Relaxed structures from a DFT study of an adlayer of atomic Ru on Ru/Si-terminated CsCl-type RuSi(110)

They can include metastable forms and reference structures, such as a clean host or a free molecule. Learned potentials proposed many of the starting structures, and made any amorphous part.

A slab (Ru48Si32), relaxed in rev-vdW-DF2 with the first 32 atoms held:
80
Lattice="10.1525 0 0 -3.3842 9.5719 0 0 0 22.5" pbc="T T F"
Ru 0.846 1.196 6
Si 3.384 1.196 6
Ru 5.922 1.196 6
Si 8.46 1.196 6
Si 0 3.59 6
Ru 2.538 3.59 6
Si 5.076 3.59 6
Ru 7.614 3.59 6
Ru -0.846 5.982 6
Si 1.692 5.982 6
Ru 4.23 5.982 6
Si 6.768 5.982 6
Si -1.692 8.375 6
Ru 0.846 8.375 6
Si 3.384 8.375 6
Ru 5.922 8.375 6
Si 0 0 8.072
Ru 2.538 0 8.072
Si 5.076 0 8.072
Ru 7.614 0 8.072
Ru -0.846 2.393 8.072
Si 1.692 2.393 8.072
Ru 4.23 2.393 8.072
Si 6.768 2.393 8.072
Si -1.692 4.786 8.072
Ru 0.846 4.786 8.072
Si 3.384 4.786 8.072
Ru 5.922 4.786 8.072
Ru -2.538 7.179 8.072
Si 0 7.179 8.072
Ru 2.538 7.179 8.072
Si 5.076 7.179 8.072
Ru 0.808 1.224 10.124
Si 3.38 1.191 10.137
Ru 5.884 1.224 10.123
Si 8.456 1.191 10.138
Si 0.005 3.596 10.138
Ru 2.577 3.563 10.124
Si 5.081 3.596 10.138
Ru 7.653 3.563 10.123
Ru -0.884 6.01 10.123
Si 1.688 5.977 10.138
Ru 4.192 6.01 10.123
Si 6.764 5.977 10.138
Ru 0.885 8.349 10.123
Ru 5.961 8.349 10.123
Si -1.688 8.382 10.138
Si 3.389 8.382 10.138
Ru 2.539 0 12.086
Ru 7.615 0 12.085
Ru 0.846 4.787 12.085
Ru 5.922 4.787 12.085
Si 0 0.001 12.238
Si 5.076 0.001 12.239
Si 1.692 2.393 12.238
Si 6.768 2.393 12.238
Si -1.692 4.786 12.238
Si 3.385 4.786 12.238
Si 0 7.179 12.238
Si 5.076 7.18 12.238
Ru -0.846 2.394 12.268
Ru 4.231 2.393 12.268
Ru -2.538 7.18 12.268
Ru 2.538 7.179 12.268
Ru 0.997 1.091 14.147
Ru 6.074 1.091 14.147
Ru 2.388 3.695 14.147
Ru 7.465 3.696 14.147
Ru -0.696 5.877 14.148
Ru 4.38 5.877 14.148
Ru 0.697 8.48 14.147
Ru 5.773 8.482 14.147
Ru 3.513 1.378 14.568
Ru 8.59 1.377 14.569
Ru -0.127 3.412 14.568
Ru 4.95 3.41 14.568
Ru 1.82 6.162 14.569
Ru 6.896 6.163 14.568
Ru -1.817 8.197 14.568
Ru 3.258 8.197 14.568

A slab (Ru48Si32), relaxed in rev-vdW-DF2 with the first 32 atoms held:
80
Lattice="10.1525 0 0 -3.3842 9.5719 0 0 0 22.5" pbc="T T F"
Ru 0.846 1.196 6
Si 3.384 1.196 6
Ru 5.922 1.196 6
Si 8.46 1.196 6
Si 0 3.59 6
Ru 2.538 3.59 6
Si 5.076 3.59 6
Ru 7.614 3.59 6
Ru -0.846 5.982 6
Si 1.692 5.982 6
Ru 4.23 5.982 6
Si 6.768 5.982 6
Si -1.692 8.375 6
Ru 0.846 8.375 6
Si 3.384 8.375 6
Ru 5.922 8.375 6
Si 0 0 8.072
Ru 2.538 0 8.072
Si 5.076 0 8.072
Ru 7.614 0 8.072
Ru -0.846 2.393 8.072
Si 1.692 2.393 8.072
Ru 4.23 2.393 8.072
Si 6.768 2.393 8.072
Si -1.692 4.786 8.072
Ru 0.846 4.786 8.072
Si 3.384 4.786 8.072
Ru 5.922 4.786 8.072
Ru -2.538 7.179 8.072
Si 0 7.179 8.072
Ru 2.538 7.179 8.072
Si 5.076 7.179 8.072
Ru 7.628 3.607 10.038
Ru 5.936 8.393 10.038
Ru 0.825 1.238 10.124
Ru 5.917 1.186 10.147
Si 8.454 1.194 10.083
Si -0.018 3.583 10.101
Ru -0.867 6.024 10.124
Ru 4.225 5.972 10.147
Si 6.762 5.98 10.083
Si -1.71 8.369 10.101
Si 3.392 1.194 10.185
Si 5.101 3.529 10.161
Ru 2.557 3.575 10.176
Si 1.699 5.98 10.185
Si 3.408 8.315 10.161
Ru 0.865 8.361 10.176
Ru 9.136 2.417 12.122
Ru 5.977 4.722 12.096
Ru 0.719 4.757 12.118
Ru 7.444 7.204 12.122
Ru -0.973 9.543 12.118
Ru 4.284 9.508 12.096
Si 3.439 4.68 12.199
Si 1.747 9.466 12.199
Si -0.016 0.12 12.284
Ru 4.247 2.327 12.28
Si -1.708 4.906 12.285
Ru 2.554 7.113 12.279
Si 1.681 2.355 12.411
Si -0.011 7.141 12.41
Si 6.675 2.154 12.481
Si 4.983 6.94 12.481
Ru 7.607 3.578 14.122
Ru 5.915 8.364 14.122
Ru 3.958 0.22 14.224
Ru 2.265 5.006 14.224
Ru 0.253 3.172 14.252
Ru 4.858 4.491 14.345
Ru -1.439 7.958 14.252
Ru 3.168 9.277 14.345
Ru 1.175 0.731 14.406
Ru 8.768 1.253 14.398
Ru -0.517 5.517 14.407
Ru 7.077 6.039 14.397
Ru 2.93 2.66 14.531
Ru 1.238 7.447 14.53
Ru 5.564 2.041 14.685
Ru 3.872 6.827 14.686

A slab (Ru48Si32), relaxed in rev-vdW-DF2 with the first 32 atoms held:
80
Lattice="10.1525 0 0 -3.3842 9.5719 0 0 0 22.5" pbc="T T F"
Ru 0.846 1.196 6
Si 3.384 1.196 6
Ru 5.922 1.196 6
Si 8.46 1.196 6
Si 0 3.59 6
Ru 2.538 3.59 6
Si 5.076 3.59 6
Ru 7.614 3.59 6
Ru -0.846 5.982 6
Si 1.692 5.982 6
Ru 4.23 5.982 6
Si 6.768 5.982 6
Si -1.692 8.375 6
Ru 0.846 8.375 6
Si 3.384 8.375 6
Ru 5.922 8.375 6
Si 0 0 8.072
Ru 2.538 0 8.072
Si 5.076 0 8.072
Ru 7.614 0 8.072
Ru -0.846 2.393 8.072
Si 1.692 2.393 8.072
Ru 4.23 2.393 8.072
Si 6.768 2.393 8.072
Si -1.692 4.786 8.072
Ru 0.846 4.786 8.072
Si 3.384 4.786 8.072
Ru 5.922 4.786 8.072
Ru -2.538 7.179 8.072
Si 0 7.179 8.072
Ru 2.538 7.179 8.072
Si 5.076 7.179 8.072
Ru 0.884 1.169 10.123
Si 3.388 1.202 10.137
Ru 5.961 1.169 10.123
Si 8.465 1.203 10.137
Si -0.004 3.584 10.138
Ru 2.5 3.617 10.123
Si 5.072 3.583 10.138
Ru 7.576 3.616 10.123
Ru -0.808 5.955 10.123
Si 1.697 5.989 10.138
Ru 4.268 5.955 10.123
Si 6.772 5.988 10.138
Si -1.697 8.369 10.138
Ru 0.808 8.402 10.123
Si 3.38 8.37 10.138
Ru 5.884 8.403 10.123
Ru -0.846 2.393 12.085
Ru 4.23 2.392 12.085
Ru -2.539 7.178 12.086
Ru 2.539 7.18 12.085
Si 0 0 12.239
Si 5.076 0 12.237
Si 1.692 2.393 12.237
Si 6.768 2.392 12.24
Si -1.693 4.786 12.237
Si 3.384 4.786 12.24
Si 0 7.179 12.239
Si 5.076 7.178 12.236
Ru 2.539 0 12.268
Ru 7.614 0 12.268
Ru 0.846 4.786 12.267
Ru 5.922 4.786 12.268
Ru 0.698 1.304 14.147
Ru 5.77 1.301 14.148
Ru 2.688 3.48 14.148
Ru 7.766 3.486 14.147
Ru -0.996 6.085 14.147
Ru 4.082 6.09 14.147
Ru 0.996 8.27 14.147
Ru 6.069 8.268 14.146
Ru 3.253 1.012 14.571
Ru 8.337 1.022 14.566
Ru 0.131 3.774 14.569
Ru 5.202 3.766 14.567
Ru 1.569 5.808 14.564
Ru 6.64 5.8 14.569
Ru -1.569 8.55 14.565
Ru 3.513 8.56 14.57

A slab (Ru48Si32), relaxed in rev-vdW-DF2 with the first 32 atoms held:
80
Lattice="10.1525 0 0 -3.3842 9.5719 0 0 0 22.5" pbc="T T F"
Ru 0.846 1.196 6
Si 3.384 1.196 6
Ru 5.922 1.196 6
Si 8.46 1.196 6
Si 0 3.59 6
Ru 2.538 3.59 6
Si 5.076 3.59 6
Ru 7.614 3.59 6
Ru -0.846 5.982 6
Si 1.692 5.982 6
Ru 4.23 5.982 6
Si 6.768 5.982 6
Si -1.692 8.375 6
Ru 0.846 8.375 6
Si 3.384 8.375 6
Ru 5.922 8.375 6
Si 0 0 8.072
Ru 2.538 0 8.072
Si 5.076 0 8.072
Ru 7.614 0 8.072
Ru -0.846 2.393 8.072
Si 1.692 2.393 8.072
Ru 4.23 2.393 8.072
Si 6.768 2.393 8.072
Si -1.692 4.786 8.072
Ru 0.846 4.786 8.072
Si 3.384 4.786 8.072
Ru 5.922 4.786 8.072
Ru -2.538 7.179 8.072
Si 0 7.179 8.072
Ru 2.538 7.179 8.072
Si 5.076 7.179 8.072
Ru 0.846 1.196 10.095
Si 3.364 1.214 10.136
Ru 5.92 1.2 10.125
Si 8.461 1.175 10.133
Si 0.023 3.576 10.136
Ru 2.544 3.599 10.106
Si 5.061 3.559 10.138
Ru 7.629 3.576 10.126
Ru -0.842 5.981 10.125
Si 1.669 5.958 10.138
Ru 4.234 5.988 10.116
Si 6.778 5.965 10.123
Si -1.712 8.37 10.132
Ru 0.828 8.385 10.126
Si 3.365 8.379 10.123
Ru 5.92 8.373 10.134
Si 5.102 0.076 12.225
Ru 9.313 2.347 12.154
Ru 4.198 2.402 12.166
Si -1.628 4.837 12.224
Ru 0.866 4.759 12.166
Si 3.399 4.806 12.188
Ru 5.926 4.76 12.167
Ru 7.615 7.139 12.177
Ru 2.512 7.173 12.167
Si 5.092 7.201 12.165
Ru -0.892 9.563 12.154
Ru 4.192 9.559 12.178
Si 6.774 2.42 12.323
Si 0.024 7.194 12.323
Si 6.759 9.56 12.367
Si 1.667 2.358 12.471
Ru 4.297 6.077 14.112
Ru 5.909 1.274 14.212
Ru 7.954 3.611 14.164
Ru 2.717 3.841 14.232
Ru -0.768 5.997 14.213
Ru 5.844 8.267 14.202
Ru 0.75 8.702 14.165
Ru 8.565 1.165 14.369
Ru 6.753 5.761 14.434
Ru 3.177 8.285 14.434
Ru -1.76 8.463 14.368
Ru 2.683 1.231 14.467
Ru 0.267 2.942 14.467
Ru 5.234 3.681 14.452
Ru 1.725 6.158 14.451
Ru 0.419 0.594 15.625
